Relaxed structures from a DFT study of Sb on Rh's site at the intrinsic stacking fault on (111) in Rh (Fm-3m)

They can include metastable forms and reference structures, such as a clean host or a free molecule. Learned potentials proposed many of the starting structures, and made any amorphous part.

A guest at one site (Rh131Sb), relaxed in r2SCAN:
132
Lattice="8.0634 -4.6554 0 0 9.3109 0 0 0 24.1441" pbc="T T T"
Rh 5.375 -3.103 2.185
Rh 1.344 -0.776 2.187
Rh 4.034 -0.777 2.19
Rh 6.718 -0.776 2.185
Rh 0 1.552 2.187
Rh 2.688 1.552 2.187
Rh 5.376 1.553 2.185
Rh 1.344 3.882 2.19
Rh 4.033 3.88 2.185
Rh 6.718 3.878 2.19
Rh 0.001 6.206 2.185
Rh 2.687 6.206 2.185
Rh 6.72 -3.88 4.375
Rh 2.688 -1.551 4.375
Rh 5.377 -1.553 4.38
Rh 1.344 0.776 4.383
Rh 4.031 0.775 4.375
Rh 6.72 0.776 4.377
Rh 0.001 3.104 4.375
Rh 2.687 3.104 4.375
Rh 5.374 3.103 4.38
Rh 1.344 5.433 4.38
Rh 4.032 5.431 4.377
Rh 0 7.76 4.375
Rh 6.708 -2.321 6.557
Rh 2.689 0 6.572
Rh 5.373 0.003 6.574
Rh 8.062 -0.004 6.574
Rh 1.344 2.329 6.572
Rh 4.043 2.334 6.557
Rh 6.724 2.328 6.574
Rh 2.689 4.652 6.574
Rh 5.378 4.659 6.574
Rh 8.063 4.655 6.572
Rh 1.344 6.97 6.557
Rh 4.028 6.984 6.574
Rh 8.048 -3.095 8.744
Rh 2.703 1.561 8.744
Rh 1.344 8.517 8.744
Rh 5.372 -3.1 8.764
Rh 4.034 -0.777 8.763
Rh 6.715 -0.775 8.764
Rh 5.379 1.556 8.764
Rh 1.344 3.882 8.763
Rh 4.037 3.881 8.764
Rh 6.717 3.878 8.763
Rh 0.001 6.202 8.764
Rh 2.686 6.202 8.764
Rh 5.383 -1.556 10.966
Rh 8.054 -1.516 10.963
Sb 1.344 0.776 10.985
Rh 4.067 0.766 10.963
Rh 6.72 0.776 10.966
Rh 2.697 3.139 10.963
Rh 5.369 3.1 10.966
Rh 8.037 3.078 10.963
Rh 1.344 5.439 10.966
Rh 4.032 5.431 10.966
Rh 6.684 5.422 10.963
Rh 2.714 7.733 10.963
Rh 8.035 -3.087 13.201
Rh 4.037 -0.779 13.191
Rh 6.718 -0.773 13.187
Rh 8.062 1.549 13.187
Rh 2.716 1.568 13.201
Rh 5.379 1.552 13.187
Rh 1.344 3.885 13.191
Rh 4.033 3.882 13.187
Rh 6.715 3.877 13.191
Rh 2.689 6.205 13.187
Rh 5.373 6.207 13.187
Rh 1.344 8.502 13.201
Rh 2.692 -1.551 15.382
Rh 5.378 -1.553 15.379
Rh 1.344 0.776 15.375
Rh 4.033 0.772 15.382
Rh 6.72 0.776 15.379
Rh 0.003 3.107 15.382
Rh 2.685 3.107 15.382
Rh 5.374 3.102 15.379
Rh 8.059 3.105 15.382
Rh 1.344 5.434 15.379
Rh 4.032 5.431 15.379
Rh 6.718 5.427 15.382
Rh 4.032 -2.327 17.566
Rh 6.718 -2.327 17.567
Rh 0.001 0 17.565
Rh 2.687 0 17.565
Rh 5.375 0 17.566
Rh 1.344 2.327 17.565
Rh 4.033 2.329 17.567
Rh 6.719 2.328 17.566
Rh 0 4.655 17.566
Rh 2.688 4.655 17.566
Rh 5.376 4.655 17.566
Rh 1.344 6.981 17.567
Rh 5.375 -3.104 19.76
Rh 1.344 -0.775 19.76
Rh 4.032 -0.776 19.76
Rh 6.72 -0.775 19.76
Rh 0 1.552 19.76
Rh 2.687 1.552 19.76
Rh 5.376 1.552 19.76
Rh 1.344 3.88 19.76
Rh 4.032 3.88 19.76
Rh 6.719 3.879 19.76
Rh 0 6.207 19.76
Rh 2.688 6.207 19.76
Rh 6.719 -3.88 21.95
Rh 2.688 -1.552 21.95
Rh 5.375 -1.551 21.951
Rh 1.344 0.776 21.951
Rh 4.032 0.776 21.95
Rh 6.72 0.776 21.95
Rh 0 3.104 21.95
Rh 2.688 3.104 21.95
Rh 5.376 3.104 21.951
Rh 1.344 5.43 21.951
Rh 4.032 5.431 21.95
Rh 0 7.759 21.95
Rh 4.032 -2.327 24.141
Rh 6.719 -2.328 24.14
Rh 0 0 24.141
Rh 2.688 0 24.141
Rh 5.375 0 24.141
Rh 1.344 2.327 24.141
Rh 4.032 2.328 24.14
Rh 6.719 2.328 24.141
Rh 0.001 4.655 24.141
Rh 2.687 4.655 24.141
Rh 5.376 4.655 24.141
Rh 1.344 6.983 24.14

A guest at one site (Rh131Sb), relaxed in r2SCAN:
132
Lattice="8.0634 -4.6554 0 0 9.3109 0 0 0 24.1441" pbc="T T T"
Rh 5.376 -3.104 2.185
Rh 1.343 -0.776 2.181
Rh 4.033 -0.776 2.181
Rh 6.721 -0.777 2.188
Rh -0.001 1.551 2.181
Rh 2.688 1.552 2.185
Rh 5.376 1.551 2.181
Rh 1.344 3.881 2.181
Rh 4.032 3.881 2.181
Rh 6.718 3.879 2.188
Rh 0 6.207 2.185
Rh 2.688 6.209 2.188
Rh 6.722 -3.876 4.379
Rh 5.371 -1.551 4.379
Rh 8.054 -1.546 4.361
Rh 1.344 0.776 4.371
Rh 4.032 0.776 4.371
Rh 6.717 0.779 4.379
Rh 2.688 3.104 4.371
Rh 5.385 3.109 4.361
Rh 1.342 5.427 4.379
Rh 4.033 5.427 4.379
Rh 2.688 7.748 4.361
Rh 0.005 7.76 4.379
Rh 2.688 -0.023 6.545
Rh 1.324 2.339 6.545
Rh 4.051 2.339 6.545
Rh 6.713 -2.323 6.575
Rh -0.001 0 6.576
Rh 5.376 0 6.576
Rh 8.056 0.003 6.575
Rh 6.726 2.332 6.575
Rh 2.688 4.656 6.576
Rh 5.383 4.658 6.575
Rh 1.345 6.975 6.575
Rh 4.031 6.975 6.575
Rh 5.376 -3.104 8.775
Rh 8.033 -3.103 8.774
Rh 4.047 -0.803 8.774
Rh 6.721 -0.777 8.777
Sb 2.688 1.552 8.78
Rh 5.406 1.552 8.774
Rh 1.328 3.906 8.774
Rh 4.047 3.906 8.774
Rh 6.718 3.879 8.777
Rh 0 6.207 8.775
Rh 2.688 6.209 8.777
Rh 1.329 8.508 8.774
Rh 5.378 -1.554 10.973
Rh 8.062 -1.551 10.977
Rh 1.321 0.763 11
Rh 4.054 0.763 11
Rh 6.723 0.775 10.973
Rh 2.688 3.13 11
Rh 5.377 3.105 10.977
Rh 8.061 3.102 10.973
Rh 1.343 5.435 10.973
Rh 4.032 5.435 10.973
Rh 6.716 5.43 10.973
Rh 2.688 7.757 10.977
Rh 5.376 -3.104 13.185
Rh 8.06 -3.101 13.192
Rh 4.031 -0.781 13.192
Rh 6.718 -0.775 13.187
Rh 2.688 1.552 13.188
Rh 5.379 1.555 13.192
Rh 1.34 3.881 13.192
Rh 4.036 3.881 13.192
Rh 6.721 3.88 13.187
Rh 0 6.207 13.185
Rh 2.688 6.206 13.187
Rh 1.344 8.53 13.192
Rh 6.72 -3.879 15.372
Rh 5.375 -1.552 15.372
Rh 8.062 -1.551 15.38
Rh 1.344 0.776 15.374
Rh 4.032 0.776 15.374
Rh 6.719 0.777 15.372
Rh 2.688 3.104 15.374
Rh 5.377 3.104 15.38
Rh 1.343 5.431 15.372
Rh 4.032 5.431 15.372
Rh 0.001 7.759 15.372
Rh 2.688 7.758 15.38
Rh 4.032 -2.327 17.562
Rh 6.72 -2.328 17.562
Rh 0 0 17.561
Rh 2.688 0 17.563
Rh 5.376 0 17.561
Rh 1.344 2.328 17.563
Rh 4.032 2.328 17.563
Rh 6.719 2.327 17.562
Rh 0 4.655 17.562
Rh 2.688 4.655 17.561
Rh 5.375 4.655 17.562
Rh 1.344 6.984 17.562
Rh 5.376 -3.104 19.756
Rh 1.344 -0.777 19.756
Rh 4.032 -0.777 19.756
Rh 6.719 -0.776 19.757
Rh -0.001 1.552 19.756
Rh 2.688 1.552 19.756
Rh 5.376 1.552 19.756
Rh 1.343 3.88 19.756
Rh 4.032 3.88 19.756
Rh 6.72 3.88 19.757
Rh 0 6.207 19.756
Rh 2.688 6.207 19.757
Rh 6.72 -3.879 21.947
Rh 2.688 -1.552 21.947
Rh 5.375 -1.551 21.947
Rh 1.344 0.776 21.945
Rh 4.031 0.776 21.945
Rh 6.719 0.776 21.947
Rh 0 3.104 21.947
Rh 2.688 3.103 21.945
Rh 5.376 3.104 21.947
Rh 1.344 5.431 21.947
Rh 4.031 5.431 21.947
Rh 0.001 7.76 21.947
Rh 4.031 -2.328 24.137
Rh 6.719 -2.327 24.137
Rh 2.688 0 24.137
Rh 5.377 -0.001 24.139
Rh 1.344 2.328 24.137
Rh 4.031 2.328 24.137
Rh 6.72 2.328 24.137
Rh -0.001 4.655 24.137
Rh 2.688 4.657 24.139
Rh 5.376 4.655 24.137
Rh 8.062 4.655 24.139
Rh 1.344 6.982 24.137

A guest at one site (Rh131Sb), relaxed in r2SCAN:
132
Lattice="8.0634 -4.6554 0 0 9.3109 0 0 0 24.1441" pbc="T T T"
Rh 5.366 -3.098 2.168
Rh 1.344 -0.776 2.176
Rh 4.029 -0.772 2.185
Rh 6.717 -0.78 2.185
Rh 0 1.552 2.176
Rh 2.698 1.557 2.168
Rh 5.381 1.552 2.185
Rh 1.346 3.875 2.185
Rh 4.034 3.884 2.185
Rh 6.719 3.879 2.176
Rh 0 6.196 2.168
Rh 2.683 6.207 2.185
Rh 6.701 -3.869 4.346
Rh 1.362 0.786 4.346
Rh 0 7.738 4.346
Rh 2.689 -1.552 4.379
Rh 5.369 -1.55 4.379
Rh 4.037 0.781 4.379
Rh 6.721 0.769 4.379
Rh 0 3.105 4.379
Rh 2.695 3.106 4.379
Rh 5.375 3.103 4.379
Rh 1.342 5.424 4.379
Rh 4.026 5.436 4.379
Rh 4.031 -2.327 6.584
Rh 6.703 -2.3 6.584
Sb 0 0 6.58
Rh 2.72 0 6.584
Rh 5.376 0 6.584
Rh 4.032 2.328 6.584
Rh 6.704 2.3 6.584
Rh 1.36 2.356 6.584
Rh 0 4.655 6.584
Rh 2.688 4.655 6.584
Rh 5.343 4.656 6.584
Rh 1.36 6.955 6.584
Rh 5.374 -3.103 8.783
Rh 1.359 -0.784 8.815
Rh 4.037 -0.781 8.783
Rh 6.722 -0.769 8.783
Rh 5.368 1.55 8.783
Rh 0 1.569 8.815
Rh 2.689 1.553 8.783
Rh 1.342 3.887 8.783
Rh 4.026 3.874 8.783
Rh 6.705 3.871 8.815
Rh 0 6.206 8.783
Rh 2.695 6.205 8.783
Rh 6.718 -3.879 10.983
Rh 2.698 -1.558 10.992
Rh 5.38 -1.551 10.972
Rh 1.345 0.777 10.983
Rh 4.03 0.772 10.972
Rh 6.717 0.78 10.972
Rh 0 3.115 10.992
Rh 2.683 3.104 10.972
Rh 5.366 3.098 10.992
Rh 1.346 5.435 10.972
Rh 4.034 5.427 10.972
Rh 0 7.757 10.983
Rh 5.373 -3.102 13.186
Rh 1.345 -0.777 13.185
Rh 4.031 -0.776 13.184
Rh 6.72 -0.776 13.184
Rh 0 1.554 13.185
Rh 2.691 1.553 13.186
Rh 5.375 1.552 13.184
Rh 1.343 3.879 13.184
Rh 4.032 3.879 13.184
Rh 6.718 3.879 13.185
Rh 0 6.204 13.186
Rh 2.688 6.208 13.184
Rh 6.719 -3.879 15.37
Rh 2.689 -1.553 15.371
Rh 5.376 -1.552 15.37
Rh 1.344 0.776 15.37
Rh 4.032 0.775 15.37
Rh 6.719 0.776 15.37
Rh 0 3.105 15.371
Rh 2.687 3.104 15.37
Rh 5.374 3.103 15.371
Rh 1.345 5.432 15.37
Rh 4.032 5.431 15.37
Rh 0 7.759 15.37
Rh 4.031 -2.328 17.56
Rh 6.719 -2.328 17.559
Rh 0 0 17.557
Rh 2.687 0 17.559
Rh 5.376 0 17.558
Rh 1.344 2.327 17.559
Rh 4.032 2.328 17.56
Rh 6.72 2.328 17.559
Rh 0 4.655 17.56
Rh 2.688 4.655 17.558
Rh 5.376 4.656 17.559
Rh 1.343 6.983 17.559
Rh 5.375 -3.103 19.753
Rh 1.344 -0.776 19.751
Rh 4.032 -0.776 19.753
Rh 6.72 -0.776 19.753
Rh 0 1.552 19.751
Rh 2.688 1.552 19.753
Rh 5.376 1.552 19.753
Rh 1.344 3.879 19.753
Rh 4.032 3.879 19.753
Rh 6.719 3.879 19.751
Rh 0 6.207 19.753
Rh 2.688 6.207 19.753
Rh 6.72 -3.88 21.943
Rh 2.688 -1.552 21.946
Rh 5.374 -1.552 21.942
Rh 1.344 0.776 21.943
Rh 4.033 0.777 21.942
Rh 6.72 0.775 21.942
Rh 0 3.104 21.946
Rh 2.689 3.104 21.942
Rh 5.375 3.103 21.946
Rh 1.343 5.43 21.942
Rh 4.031 5.432 21.942
Rh 0 7.76 21.943
Rh 4.033 -2.329 24.138
Rh 6.72 -2.327 24.131
Rh 0 0 24.136
Rh 2.688 0 24.131
Rh 5.376 0 24.135
Rh 1.344 2.328 24.131
Rh 4.03 2.327 24.138
Rh 6.719 2.327 24.131
Rh 0 4.657 24.138
Rh 2.688 4.655 24.135
Rh 5.375 4.655 24.131
Rh 1.345 6.983 24.131

A guest at one site (Rh131Sb), relaxed in r2SCAN:
132
Lattice="8.0634 -4.6554 0 0 9.3109 0 0 0 24.1441" pbc="T T T"
Rh 5.376 -3.104 2.192
Rh 8.032 -3.104 2.192
Rh 4.047 -0.803 2.192
Rh 6.72 -0.776 2.192
Sb 2.688 1.552 2.194
Rh 5.407 1.552 2.192
Rh 1.328 3.907 2.192
Rh 4.048 3.907 2.192
Rh 6.719 3.879 2.192
Rh 0 6.207 2.192
Rh 2.688 6.207 2.192
Rh 1.328 8.508 2.192
Rh 5.383 -1.554 4.394
Rh 8.063 -1.551 4.394
Rh 1.326 0.765 4.427
Rh 4.05 0.765 4.427
Rh 6.725 0.771 4.394
Rh 2.688 3.125 4.427
Rh 5.376 3.104 4.394
Rh 8.056 3.101 4.394
Rh 1.346 5.439 4.394
Rh 4.03 5.439 4.394
Rh 6.714 5.426 4.394
Rh 2.688 7.758 4.394
Rh 4.034 -2.323 6.591
Rh 6.723 -2.332 6.591
Rh 2.688 0 6.6
Rh 5.386 -0.006 6.61
Rh 1.344 2.328 6.6
Rh 4.032 2.328 6.6
Rh 6.716 2.323 6.591
Rh 8.053 4.65 6.61
Rh 0.006 4.655 6.591
Rh 2.688 4.667 6.61
Rh 5.37 4.655 6.591
Rh 1.341 6.988 6.591
Rh 5.376 -3.104 8.783
Rh 8.063 -3.103 8.788
Rh 4.031 -0.777 8.788
Rh 6.719 -0.776 8.781
Rh 2.688 1.552 8.783
Rh 5.377 1.553 8.788
Rh 1.343 3.88 8.788
Rh 4.033 3.88 8.788
Rh 6.72 3.88 8.781
Rh 0 6.207 8.783
Rh 2.688 6.207 8.781
Rh 1.344 8.534 8.788
Rh 6.719 -3.88 10.972
Rh 2.688 -1.552 10.968
Rh 5.376 -1.552 10.972
Rh 1.344 0.776 10.97
Rh 4.032 0.776 10.97
Rh 6.72 0.776 10.972
Rh 0 3.104 10.968
Rh 2.688 3.104 10.97
Rh 5.376 3.104 10.968
Rh 1.344 5.432 10.972
Rh 4.032 5.432 10.972
Rh -0.001 7.759 10.972
Rh 5.376 -3.104 13.176
Rh 1.343 -0.776 13.177
Rh 4.032 -0.776 13.177
Rh 6.719 -0.776 13.178
Rh 0 1.551 13.177
Rh 2.688 1.552 13.173
Rh 5.376 1.551 13.177
Rh 1.344 3.88 13.177
Rh 4.031 3.88 13.177
Rh 6.72 3.88 13.178
Rh 0 6.207 13.176
Rh 2.688 6.207 13.178
Rh 6.719 -3.88 15.364
Rh 2.688 -1.552 15.363
Rh 5.376 -1.552 15.364
Rh 1.344 0.776 15.361
Rh 4.032 0.776 15.361
Rh 6.72 0.776 15.364
Rh 0 3.104 15.363
Rh 2.688 3.103 15.361
Rh 5.376 3.104 15.363
Rh 1.344 5.431 15.364
Rh 4.032 5.431 15.364
Rh 0 7.759 15.364
Rh 6.719 -2.327 17.55
Rh 0 0 17.554
Rh 2.688 0 17.55
Rh 5.375 0 17.554
Rh 8.062 0 17.55
Rh 1.344 2.328 17.55
Rh 4.032 2.328 17.55
Rh 6.72 2.329 17.55
Rh 2.688 4.655 17.554
Rh 5.377 4.655 17.55
Rh 1.344 6.982 17.55
Rh 4.031 6.982 17.55
Rh 5.376 -3.104 19.746
Rh 1.343 -0.776 19.743
Rh 4.032 -0.776 19.743
Rh 6.721 -0.777 19.749
Rh -0.001 1.552 19.743
Rh 2.688 1.552 19.746
Rh 5.376 1.552 19.743
Rh 1.344 3.88 19.743
Rh 4.032 3.88 19.743
Rh 6.718 3.879 19.749
Rh 0 6.207 19.746
Rh 2.688 6.208 19.749
Rh 6.723 -3.875 21.941
Rh 5.37 -1.551 21.941
Rh 8.053 -1.546 21.923
Rh 1.344 0.776 21.933
Rh 4.031 0.776 21.933
Rh 6.716 0.78 21.941
Rh 2.688 3.103 21.933
Rh 5.386 3.11 21.923
Rh 1.342 5.426 21.941
Rh 4.034 5.426 21.941
Rh 2.688 7.747 21.923
Rh 0.005 7.76 21.941
Rh 6.714 -2.323 24.135
Rh -0.001 0 24.135
Rh 2.688 -0.02 24.104
Rh 5.376 0 24.135
Rh 8.057 0.002 24.135
Rh 1.327 2.338 24.104
Rh 4.049 2.338 24.104
Rh 6.725 2.333 24.135
Rh 2.688 4.656 24.135
Rh 5.382 4.657 24.135
Rh 1.346 6.976 24.135
Rh 4.03 6.976 24.135

A guest at one site (Rh131Sb), relaxed in r2SCAN:
132
Lattice="8.0634 -4.6554 0 0 9.3109 0 0 0 24.1441" pbc="T T T"
Rh 4.032 -2.328 -0.002
Rh 6.703 -2.299 -0.002
Sb 0 0 -0.002
Rh 2.72 0 -0.002
Rh 5.376 0 -0.002
Rh 4.032 2.328 -0.002
Rh 6.703 2.299 -0.002
Rh 1.36 2.356 -0.002
Rh 0 4.655 -0.002
Rh 2.688 4.655 -0.002
Rh 5.343 4.655 -0.002
Rh 1.36 6.955 -0.002
Rh 5.375 -3.103 2.199
Rh 1.361 -0.786 2.233
Rh 4.037 -0.781 2.2
Rh 6.722 -0.769 2.2
Rh 0 1.571 2.233
Rh 2.688 1.552 2.199
Rh 5.369 1.55 2.2
Rh 1.342 3.886 2.2
Rh 4.027 3.874 2.2
Rh 6.703 3.87 2.233
Rh 0 6.207 2.199
Rh 2.695 6.206 2.2
Rh 6.719 -3.879 4.403
Rh 2.699 -1.558 4.412
Rh 5.381 -1.553 4.394
Rh 1.344 0.776 4.403
Rh 4.028 0.772 4.394
Rh 6.717 0.781 4.394
Rh 0 3.117 4.412
Rh 2.682 3.103 4.394
Rh 5.364 3.097 4.412
Rh 1.346 5.436 4.394
Rh 4.035 5.427 4.394
Rh 0 7.759 4.403
Rh 4.03 -2.327 6.589
Rh 6.719 -2.328 6.596
Rh 0 0 6.591
Rh 2.688 0 6.596
Rh 5.376 0 6.592
Rh 1.344 2.328 6.596
Rh 4.033 2.329 6.589
Rh 6.72 2.327 6.596
Rh 0 4.654 6.589
Rh 2.688 4.655 6.592
Rh 5.375 4.656 6.596
Rh 1.344 6.983 6.596
Rh 5.374 -3.102 8.778
Rh 1.343 -0.776 8.782
Rh 4.033 -0.776 8.782
Rh 6.72 -0.775 8.782
Rh 0 1.551 8.782
Rh 2.69 1.553 8.778
Rh 5.375 1.551 8.782
Rh 1.344 3.881 8.782
Rh 4.031 3.879 8.782
Rh 6.72 3.88 8.782
Rh 0 6.205 8.778
Rh 2.689 6.207 8.782
Rh 6.72 -3.88 10.967
Rh 2.687 -1.552 10.968
Rh 5.376 -1.553 10.967
Rh 1.343 0.775 10.967
Rh 4.031 0.776 10.967
Rh 6.72 0.776 10.967
Rh 0 3.103 10.968
Rh 2.688 3.103 10.967
Rh 5.376 3.104 10.968
Rh 1.343 5.432 10.967
Rh 4.032 5.432 10.967
Rh 0 7.76 10.967
Rh 5.376 -3.104 13.173
Rh 1.343 -0.775 13.173
Rh 4.031 -0.776 13.174
Rh 6.72 -0.776 13.174
Rh 0 1.551 13.173
Rh 2.687 1.552 13.173
Rh 5.376 1.553 13.174
Rh 1.343 3.879 13.174
Rh 4.032 3.879 13.174
Rh 6.72 3.88 13.173
Rh 0 6.208 13.173
Rh 2.688 6.208 13.174
Rh 6.72 -3.88 15.359
Rh 2.69 -1.553 15.363
Rh 5.375 -1.551 15.359
Rh 1.343 0.776 15.359
Rh 4.033 0.776 15.359
Rh 6.72 0.775 15.359
Rh 0 3.106 15.363
Rh 2.689 3.104 15.359
Rh 5.374 3.102 15.363
Rh 1.344 5.43 15.359
Rh 4.031 5.432 15.359
Rh 0 7.76 15.359
Rh 6.72 -2.327 17.545
Rh 0 0 17.55
Rh 2.688 0 17.545
Rh 5.376 0 17.549
Rh 1.344 2.328 17.545
Rh 6.719 2.328 17.545
Rh 2.688 4.655 17.549
Rh 5.375 4.655 17.545
Rh 1.344 6.983 17.545
Rh 4.033 -2.329 17.552
Rh 4.03 2.327 17.552
Rh 0 4.657 17.552
Rh 5.364 -3.097 19.729
Rh 1.344 -0.776 19.738
Rh 4.028 -0.772 19.747
Rh 6.717 -0.781 19.747
Rh 0 1.552 19.738
Rh 2.699 1.558 19.729
Rh 5.381 1.553 19.747
Rh 1.346 3.874 19.747
Rh 4.035 3.884 19.747
Rh 6.719 3.879 19.738
Rh 0 6.194 19.729
Rh 2.682 6.208 19.747
Rh 6.703 -3.87 21.908
Rh 2.688 -1.552 21.941
Rh 5.369 -1.55 21.941
Rh 1.361 0.786 21.908
Rh 4.037 0.781 21.941
Rh 6.722 0.769 21.941
Rh 0 3.104 21.941
Rh 2.695 3.105 21.941
Rh 5.375 3.103 21.941
Rh 1.342 5.424 21.941
Rh 4.027 5.437 21.941
Rh 0 7.74 21.908
